Relaxed surfaces of Ti3Mo4C7 (R-3m)

Miller indices refer to the conventional cell with roughly a = 3.0 Å, c = 55.3 Å. A slab's termination, or an adsorbate's site, needn't be the most stable one. Unless it was free, the lattice is the bulk crystal's, which may come from another functional.

A (01-12) slab (28 C, 16 Mo and 12 Ti atoms), relaxed in r2SCAN:
56
Lattice="3.0022 0 0 0 18.1843 0 0 0 26.4049" pbc="T T F"
Mo 0 15.288 7.551
C 1.501 13.909 8.069
C 1.501 16.542 8.319
Mo 0 7.368 8.647
Ti 0 12.621 8.898
C 1.501 5.957 9.072
C 1.501 8.655 9.349
Ti 0 17.654 9.374
C 1.501 11.27 9.53
Ti 0 4.661 9.882
Mo 1.501 15.055 9.974
C 1.501 0.685 10.235
Mo 0 9.898 10.258
C 1.501 3.289 10.486
C 0 13.677 10.682
C 0 16.279 10.929
Mo 1.501 7.088 10.989
Mo 0 1.908 11.186
Ti 1.501 12.328 11.439
C 0 5.698 11.676
C 0 8.339 11.936
Ti 1.501 17.466 11.922
C 0 10.998 12.134
Ti 1.501 4.338 12.413
Mo 0 14.805 12.561
C 0 0.438 12.862
Mo 1.501 9.636 12.854
C 0 3.015 13.106
C 1.501 13.434 13.299
C 1.501 16.012 13.543
Mo 0 6.813 13.551
Mo 1.501 1.644 13.844
Ti 0 12.111 13.992
C 1.501 5.452 14.271
C 1.501 8.111 14.469
Ti 0 17.168 14.482
C 1.501 10.752 14.729
Ti 0 4.121 14.966
Mo 1.501 14.541 15.219
Mo 0 9.362 15.416
C 1.501 0.171 15.476
C 1.501 2.773 15.723
C 0 13.16 15.919
Mo 1.501 6.551 16.147
C 0 15.765 16.17
Mo 0 1.395 16.431
Ti 1.501 11.789 16.523
C 0 5.179 16.875
Ti 1.501 16.98 17.031
C 0 7.794 17.056
C 0 10.492 17.333
Ti 1.501 3.829 17.507
Mo 1.501 9.081 17.758
C 0 18.092 18.086
C 0 2.541 18.336
Mo 1.501 1.162 18.853

A (0 1 -1 14) slab (35 C, 20 Mo and 15 Ti atoms), relaxed in r2SCAN:
70
Lattice="3.0022 0 0 0 21.7917 0 0 0 26.1904" pbc="T T F"
C 0 13.532 7.35
C 1.501 10.236 7.991
C 1.501 7.099 8.142
Ti 0 8.808 8.195
Mo 0 11.842 8.173
Mo 0 5.734 8.409
Ti 1.501 14.362 8.579
C 0 3.647 8.829
C 1.501 0.169 9.342
C 1.501 18.754 9.315
Ti 0 20.434 9.436
C 1.501 12.48 9.528
Mo 0 17.354 9.517
Mo 0 1.735 9.577
C 0 15.17 9.958
C 0 8.868 10.283
Mo 1.501 10.399 10.298
Mo 1.501 4.242 10.377
C 0 5.833 10.397
Ti 1.501 7.362 10.38
Ti 0 13.117 10.889
C 1.501 2.231 11.035
Mo 1.501 15.72 11.477
C 0 17.334 11.51
Ti 1.501 18.898 11.549
C 0 20.417 11.5
Mo 1.501 0.137 11.586
C 0 11.062 11.706
C 1.501 13.694 12.285
Mo 0 2.838 12.533
C 1.501 4.387 12.546
Ti 0 5.927 12.535
C 1.501 7.459 12.512
Mo 0 9.011 12.472
C 0 0.763 13.095
Ti 1.501 11.658 13.095
C 1.501 18.929 13.644
Mo 0 14.306 13.718
C 1.501 15.858 13.679
Ti 0 17.389 13.655
Mo 0 20.478 13.658
C 1.501 9.623 13.905
C 0 12.254 14.485
Mo 1.501 1.388 14.604
Ti 1.501 4.419 14.641
C 0 2.9 14.691
C 0 5.983 14.68
Mo 1.501 7.597 14.714
C 1.501 21.086 15.156
Ti 0 10.2 15.302
Ti 1.501 15.955 15.81
C 0 17.484 15.793
Mo 1.501 19.075 15.813
Mo 1.501 12.918 15.892
C 0 14.449 15.907
C 0 8.147 16.232
Mo 0 21.582 16.614
Mo 0 5.963 16.674
C 1.501 10.837 16.662
C 1.501 1.356 16.848
Ti 0 2.883 16.754
C 1.501 4.563 16.876
C 0 19.67 17.361
Ti 1.501 8.955 17.612
Mo 0 17.583 17.781
Mo 0 11.475 18.018
Ti 0 14.509 17.995
C 1.501 16.218 18.048
C 1.501 13.081 18.199
C 0 9.785 18.841

A (01-18) slab (35 C, 20 Mo and 15 Ti atoms), relaxed in r2SCAN:
70
Lattice="3.0022 0 0 0 19.3839 0 0 0 29.4865" pbc="T T F"
Mo 0 11.75 7.538
C 1.501 10.276 7.702
Ti 0 8.857 8.223
C 1.501 7.276 8.523
C 1.501 12.806 8.578
Mo 0 5.975 9.084
Mo 1.501 10.972 9.818
C 0 4.072 9.944
Ti 0 13.649 9.867
C 0 9.469 10.189
Ti 1.501 8.01 10.654
C 0 6.546 10.998
C 0 11.943 11.049
C 1.501 14.641 10.998
Mo 0 2.394 11.116
C 1.501 0.844 11.221
Mo 1.501 5.009 11.334
Ti 0 18.724 11.626
C 1.501 17.18 11.862
Mo 0 15.639 12.205
Mo 0 10.122 12.281
Ti 1.501 12.867 12.305
C 1.501 3.213 12.427
C 1.501 8.613 12.678
Ti 0 7.112 13.074
Mo 1.501 1.302 13.417
C 1.501 5.651 13.421
C 1.501 11.042 13.527
C 0 13.752 13.485
C 0 19.18 13.646
Mo 0 4.149 13.752
Ti 1.501 17.679 13.987
C 0 16.2 14.334
C 0 2.252 14.743
Ti 0 11.944 14.743
Mo 1.501 14.68 14.713
Mo 1.501 9.208 14.774
C 0 7.688 15.153
Ti 1.501 6.21 15.499
Mo 0 0.355 15.734
C 0 4.708 15.841
C 0 10.136 16.001
C 1.501 12.846 15.959
Mo 1.501 3.202 16.07
C 1.501 18.238 16.066
Ti 0 16.777 16.413
C 1.501 15.275 16.809
C 1.501 1.292 17.06
Ti 1.501 11.021 17.182
Mo 0 13.766 17.205
Mo 0 8.249 17.281
C 1.501 6.709 17.625
Ti 0 5.164 17.86
Mo 1.501 18.879 18.152
C 1.501 3.661 18.266
Mo 0 2.111 18.371
C 0 11.946 18.438
C 1.501 9.247 18.489
C 0 17.343 18.489
Ti 1.501 15.878 18.832
C 0 14.419 19.298
C 0 0.432 19.542
Ti 0 10.239 19.62
Mo 1.501 12.916 19.668
Mo 0 17.913 20.402
C 1.501 11.082 20.909
C 1.501 16.612 20.963
Ti 0 15.031 21.264
C 1.501 13.612 21.784
Mo 0 12.139 21.948

A (01-15) slab (35 C, 20 Mo and 15 Ti atoms), relaxed in r2SCAN with the first 33 atoms held:
70
Lattice="3.0022 0 0 1.5011 18.6129 0 0 0 29.3814" pbc="T T F"
Mo 1.501 18.286 11.917
Mo 3.002 7.7 12.057
Ti 3.002 15.586 12.162
Mo 1.501 4.86 12.268
Mo 1.501 12.887 12.407
C 3.002 3.408 12.811
C 3.002 11.42 12.947
C 1.501 16.618 13.3
Ti 1.501 1.976 13.36
C 3.002 5.977 13.426
Ti 1.501 9.979 13.493
C 3.002 13.95 13.553
C 3.002 0.535 13.906
C 3.002 8.546 14.041
Mo 3.002 17.681 14.446
Mo 1.501 7.095 14.585
Ti 1.501 14.981 14.691
Mo 3.002 4.255 14.796
Mo 3.002 12.282 14.936
C 1.501 2.803 15.34
C 1.501 10.815 15.476
C 3.002 16.012 15.829
Ti 3.002 1.371 15.888
C 1.501 5.372 15.955
Ti 3.002 9.373 16.022
C 1.501 13.345 16.081
C 3.002 18.542 16.434
C 1.501 7.941 16.57
Mo 1.501 17.075 16.974
Mo 3.002 6.489 17.114
Ti 3.002 14.376 17.219
Mo 1.501 3.649 17.325
Mo 1.501 11.676 17.464
Mo 1.501 14.029 7.549
C 3.002 12.586 7.857
Ti 1.501 11.156 8.485
C 3.002 15.185 8.473
C 3.002 7.058 8.639
C 3.002 9.74 8.92
Mo 1.501 8.209 9.483
Ti 1.501 16.144 9.683
Mo 3.002 5.536 9.905
Mo 3.002 13.469 9.887
C 1.501 4.009 10.194
C 1.501 11.996 10.396
C 3.002 17.21 10.751
Ti 3.002 2.621 10.875
C 1.501 6.597 10.978
Ti 3.002 10.551 10.966
C 1.501 14.56 11.009
C 1.501 1.155 11.36
C 1.501 9.152 11.495
C 3.002 2.161 17.877
C 3.002 10.196 18.024
Ti 1.501 0.721 18.376
C 1.501 15.398 18.377
C 3.002 4.713 18.502
Ti 1.501 8.753 18.487
C 3.002 12.748 18.633
C 1.501 17.942 18.989
C 3.002 7.353 19.163
Mo 1.501 5.895 19.408
Mo 3.002 16.482 19.507
Ti 1.501 13.811 19.701
Mo 3.002 2.914 19.753
C 1.501 1.678 20.429
Ti 3.002 0.143 20.877
C 3.002 14.766 20.917
C 3.002 17.379 21.533
Mo 1.501 15.922 21.844

A (10-11) slab (28 C, 16 Mo and 12 Ti atoms), relaxed in r2SCAN with the first 22 atoms held:
56
Lattice="3.0022 0 0 -1.5011 18.1222 0 0 0 26.1988" pbc="T T F"
Mo 1.501 10.519 11.058
Ti 1.501 5.262 11.31
Ti 1.501 0.124 11.555
Ti 0 13.109 11.801
Mo 0 7.851 12.053
C 0 4.031 12.236
C 0 1.432 12.361
Mo 1.501 15.723 12.544
C 1.501 11.886 12.728
C 1.501 9.248 12.854
C 1.501 6.609 12.98
Mo 1.501 2.773 13.164
C 0 17.063 13.347
C 0 14.465 13.472
Mo 0 10.644 13.655
Ti 0 5.386 13.907
Ti 0 0.249 14.152
Ti 1.501 13.233 14.398
Mo 1.501 7.976 14.65
C 1.501 4.155 14.833
C 1.501 1.557 14.958
Mo 0 15.847 15.141
Mo 1.501 15.483 7.548
C 1.501 6.635 8.015
C 0 16.845 8.12
C 0 14.181 8.25
Ti 0 5.289 8.763
Ti 1.501 18.107 9.009
Ti 1.501 13.014 9.259
Mo 1.501 7.714 9.545
C 1.501 3.961 9.552
C 1.501 1.318 9.705
Mo 0 15.598 9.956
C 0 11.778 10.116
C 0 9.165 10.254
C 0 6.473 10.419
Mo 0 2.678 10.47
C 1.501 16.95 10.73
C 1.501 14.331 10.857
C 0 12.044 15.339
C 0 9.406 15.452
C 0 6.73 15.629
Mo 0 2.897 15.74
C 1.501 17.196 15.958
C 1.501 14.593 16.091
Mo 1.501 10.798 16.237
Ti 1.501 5.459 16.517
Ti 1.501 0.392 16.679
Ti 0 13.348 16.943
Mo 0 8.288 17.115
C 0 4.283 17.468
C 0 1.631 17.583
C 1.501 9.396 18.035
C 1.501 12.186 17.968
Mo 1.501 2.977 18.166
Mo 0 10.831 18.579

A (0 1 -1 11) slab (35 C, 20 Mo and 15 Ti atoms), relaxed in r2SCAN with the first 23 atoms held:
70
Lattice="3.0022 0 0 1.5011 20.4584 0 0 0 26.617" pbc="T T F"
Mo 1.501 5.573 11.257
C 3.002 18.632 11.277
Mo 1.501 17.077 11.438
C 3.002 12.471 11.951
C 1.501 3.566 12.158
C 1.501 15.119 12.366
Mo 3.002 10.513 12.878
C 1.501 8.958 13.039
Mo 1.501 1.558 13.06
C 3.002 0.017 13.228
Ti 3.002 7.427 13.212
Ti 1.501 13.189 13.308
C 1.501 5.903 13.389
Ti 3.002 18.952 13.405
Mo 3.002 4.362 13.557
C 1.501 17.42 13.578
Mo 3.002 15.866 13.739
C 1.501 11.26 14.251
C 3.002 2.354 14.459
C 3.002 13.907 14.666
Mo 1.501 9.301 15.179
C 3.002 7.746 15.34
Mo 3.002 0.346 15.36
C 3.002 14.588 7.433
C 1.501 11.359 8.322
Mo 3.002 12.966 8.381
C 3.002 2.436 8.56
Ti 3.002 9.942 8.642
Ti 1.501 15.498 8.607
Mo 1.501 3.916 8.686
C 1.501 8.256 8.713
Ti 1.501 0.933 8.872
C 1.501 19.793 8.94
Mo 3.002 6.931 9.081
Mo 3.002 18.419 9.285
C 1.501 13.704 9.69
C 3.002 4.853 9.846
C 3.002 16.366 9.952
Mo 1.501 11.703 10.606
C 3.002 10.177 10.713
Mo 3.002 2.78 10.757
C 1.501 1.237 10.906
Ti 1.501 8.695 10.953
Ti 3.002 14.452 11.004
C 3.002 7.16 11.092
Ti 1.501 20.181 11.153
Ti 1.501 6.185 15.483
C 3.002 19.251 15.545
Ti 3.002 11.934 15.613
C 3.002 4.695 15.709
Ti 1.501 17.742 15.722
Mo 1.501 3.181 15.832
C 3.002 16.223 15.912
Mo 1.501 14.681 16.008
C 1.501 1.155 16.66
C 3.002 10.007 16.667
C 1.501 12.681 16.921
Mo 3.002 7.942 17.336
C 1.501 6.589 17.688
Mo 3.002 19.633 17.715
Ti 3.002 4.933 17.772
C 1.501 18.044 17.905
Mo 3.002 1.893 17.969
Ti 1.501 10.901 18.018
Ti 3.002 16.511 17.998
C 1.501 3.467 18.076
Mo 3.002 13.437 18.225
C 1.501 15.009 18.278
C 3.002 0.136 18.816
C 3.002 11.802 19.182

A (0 1 -1 17) slab (42 C, 24 Mo and 18 Ti atoms), relaxed in r2SCAN with the first 31 atoms held:
84
Lattice="3.0022 0 0 1.5011 23.3395 0 0 0 26.2787" pbc="T T F"
Ti 3.002 15.133 10.863
Mo 3.002 4.789 11.383
C 3.002 13.056 11.407
C 1.501 6.333 11.522
Ti 3.002 7.861 11.649
C 1.501 9.397 11.781
Mo 1.501 17.672 11.812
C 3.002 2.643 11.871
Mo 3.002 10.953 11.93
C 3.002 19.228 11.961
Ti 1.501 20.764 12.093
C 3.002 22.292 12.22
C 1.501 15.569 12.335
Mo 3.002 0.497 12.359
Ti 1.501 13.492 12.879
Mo 1.501 3.148 13.399
C 1.501 11.414 13.423
C 3.002 4.692 13.539
Ti 1.501 6.22 13.665
C 3.002 7.756 13.798
Mo 3.002 16.031 13.829
C 1.501 1.002 13.888
Mo 1.501 9.312 13.947
C 1.501 17.587 13.978
Ti 3.002 19.123 14.11
C 1.501 20.651 14.236
C 3.002 13.928 14.352
Mo 3.002 22.195 14.376
Ti 3.002 11.851 14.896
Mo 3.002 1.506 15.416
C 3.002 9.773 15.44
C 1.501 9.461 7.431
C 3.002 16.022 7.356
Mo 3.002 8.059 7.554
C 1.501 12.662 7.636
Ti 3.002 11.209 7.666
C 3.002 5.898 7.797
C 3.002 22.465 7.883
Mo 3.002 14.283 8.01
Mo 1.501 21.039 8.005
Ti 3.002 0.821 8.106
C 1.501 2.336 8.089
C 1.501 19.002 8.251
Mo 3.002 3.909 8.405
Ti 1.501 16.858 8.658
Mo 1.501 6.365 9.37
C 1.501 14.682 9.44
C 3.002 7.973 9.528
Ti 1.501 9.517 9.664
C 3.002 11.021 9.743
Mo 3.002 19.305 9.792
C 1.501 4.291 9.875
Mo 1.501 12.539 9.939
C 1.501 20.935 9.986
Ti 3.002 22.46 10.115
C 3.002 0.637 10.172
Mo 1.501 2.136 10.339
C 3.002 17.229 10.258
C 1.501 3.01 15.585
Ti 3.002 4.519 15.646
C 1.501 6.081 15.832
Mo 1.501 14.394 15.859
C 1.501 22.686 15.882
Mo 3.002 7.688 15.987
C 3.002 15.932 16.034
Ti 1.501 17.464 16.082
C 3.002 18.998 16.235
C 1.501 12.299 16.364
Mo 1.501 20.61 16.392
Ti 1.501 10.263 16.903
Mo 3.002 23.062 17.351
C 1.501 8.118 17.545
C 3.002 1.288 17.664
Ti 1.501 2.813 17.655
Mo 1.501 5.872 17.837
Mo 3.002 12.711 17.806
C 3.002 4.462 17.902
C 3.002 21.073 17.965
C 1.501 14.273 18.107
Ti 3.002 15.799 18.087
Mo 3.002 18.917 18.206
C 1.501 17.49 18.318
C 3.002 10.669 18.387
Ti 3.002 8.723 18.76

A (0 1 -1 17) slab (84 C, 48 Mo and 36 Ti atoms), relaxed in r2SCAN:
168
Lattice="6.0044 0 0 1.5011 23.3395 0 0 0 26.7988" pbc="T T F"
Ti 1.501 23.26 7.443
C 4.503 20.863 7.823
C 1.501 21.299 7.856
C 3.001 14.369 8.026
C 6.005 14.368 8.026
Mo 1.501 12.958 8.164
Mo 4.503 12.962 8.165
Ti 1.501 16.056 8.247
Ti 4.503 16.075 8.231
C 2.98 17.559 8.194
C 6.027 17.559 8.194
C 3.002 4.106 8.3
C 6.004 4.139 8.342
Mo 1.476 2.72 8.409
Mo 4.528 2.72 8.409
C 1.501 10.83 8.394
C 4.503 10.832 8.395
Mo 1.501 19.129 8.473
Mo 4.503 19.148 8.505
C 1.492 0.499 8.63
C 4.512 0.499 8.63
Ti 1.504 5.802 8.596
Ti 4.5 5.802 8.597
C 3.002 7.318 8.624
C 6.004 7.316 8.621
Mo 1.503 8.861 8.99
Mo 4.502 8.863 8.99
Ti 3.036 21.686 9.209
Ti 5.971 21.687 9.209
C 2.985 19.589 9.908
C 6.022 19.589 9.908
Mo 3.003 11.286 9.994
Mo 6.004 11.287 9.992
C 1.501 12.885 10.142
C 4.503 12.886 10.143
Mo 3.002 0.877 10.15
Mo 6.004 0.922 10.217
Ti 3.003 14.416 10.275
Ti 6.004 14.416 10.275
C 1.501 15.933 10.306
C 4.503 15.933 10.295
C 1.499 2.515 10.378
C 4.505 2.515 10.378
C 3.002 9.228 10.484
C 6.004 9.228 10.482
Mo 3.002 17.467 10.459
Mo 6.005 17.467 10.459
Ti 3.002 4.061 10.564
Ti 6.004 4.076 10.575
C 1.502 5.585 10.656
C 4.502 5.586 10.656
C 1.501 22.144 10.744
C 4.503 22.141 10.722
Mo 3.002 7.08 10.868
Mo 6.005 7.083 10.87
Ti 1.501 20.079 11.326
Ti 4.503 20.055 11.336
C 1.501 17.963 11.943
C 4.503 17.962 11.941
Mo 1.501 9.709 12.023
Mo 4.503 9.707 12.021
C 3.002 11.243 12.164
C 6.004 11.243 12.164
Mo 3.005 22.604 12.24
Mo 6.002 22.604 12.24
Ti 1.501 12.768 12.277
Ti 4.503 12.765 12.278
C 3.002 0.811 12.354
C 6.004 0.808 12.379
C 1.502 7.567 12.431
C 4.502 7.568 12.429
C 3.004 14.302 12.381
C 6.003 14.302 12.381
Ti 1.5 2.333 12.499
Ti 4.504 2.334 12.5
Mo 1.501 15.857 12.494
Mo 4.503 15.861 12.492
C 3.002 3.89 12.646
C 6.004 3.888 12.65
Mo 1.502 5.439 12.826
Mo 4.502 5.439 12.827
C 3.005 20.499 12.813
C 6.001 20.499 12.813
Ti 3 18.416 13.399
Ti 6.007 18.416 13.399
Mo 3.003 8.053 13.972
Mo 6.003 8.053 13.972
C 3.005 16.332 13.986
C 6.001 16.332 13.986
C 1.501 9.604 14.148
C 4.503 9.602 14.153
Ti 3.001 11.158 14.299
Ti 6.005 11.159 14.299
Mo 1.501 20.974 14.305
Mo 4.503 20.97 14.307
C 3.003 5.924 14.37
C 6.003 5.925 14.368
C 1.501 12.684 14.42
C 4.503 12.681 14.445
C 3.004 22.529 14.418
C 6.002 22.529 14.418
Ti 3.002 0.727 14.521
Ti 6.004 0.724 14.522
C 1.501 2.249 14.635
C 4.503 2.249 14.635
Mo 3.005 14.228 14.558
Mo 6.002 14.228 14.558
Mo 3.002 3.785 14.778
Mo 6.004 3.783 14.775
C 1.501 18.869 14.856
C 4.503 18.87 14.857
Ti 1.501 16.752 15.473
Ti 4.503 16.777 15.463
Mo 1.501 6.409 15.929
Mo 4.504 6.412 15.931
C 3.003 7.906 16.143
C 6.003 7.907 16.142
C 1.501 14.688 16.055
C 4.503 14.69 16.077
Ti 1.501 9.416 16.224
Ti 4.503 9.431 16.234
C 1.501 4.264 16.316
C 4.503 4.264 16.315
Mo 3.002 19.365 16.34
Mo 6.005 19.365 16.34
C 3.001 10.977 16.421
C 6.006 10.977 16.421
C 1.501 20.898 16.493
C 4.503 20.898 16.504
Ti 3.003 22.416 16.524
Ti 6.004 22.415 16.524
Mo 1.501 12.57 16.582
Mo 4.503 12.615 16.648
C 3.002 0.606 16.656
C 6.004 0.607 16.657
Mo 1.501 2.205 16.806
Mo 4.503 2.206 16.805
C 2.985 17.242 16.891
C 6.022 17.242 16.891
Ti 3.036 15.145 17.59
Ti 5.97 15.145 17.59
Mo 3.004 4.629 17.808
Mo 6.003 4.631 17.808
C 1.501 6.176 18.178
C 4.503 6.174 18.175
Ti 3.005 7.69 18.202
Ti 6.002 7.69 18.202
C 2.993 12.993 18.169
C 6.014 12.993 18.169
Mo 1.501 17.702 18.326
Mo 4.503 17.684 18.294
C 3.002 2.66 18.404
C 6.004 2.662 18.405
Mo 2.977 10.772 18.39
Mo 6.029 10.772 18.39
C 1.501 9.353 18.457
C 4.503 9.386 18.499
Mo 3.002 0.53 18.634
Mo 6.004 0.534 18.635
C 2.98 19.272 18.605
C 6.027 19.272 18.605
Ti 1.501 20.775 18.552
Ti 4.503 20.757 18.568
C 3.001 22.463 18.773
C 6.005 22.463 18.772
C 1.501 15.533 18.942
C 4.503 15.969 18.976
Ti 1.501 13.571 19.356
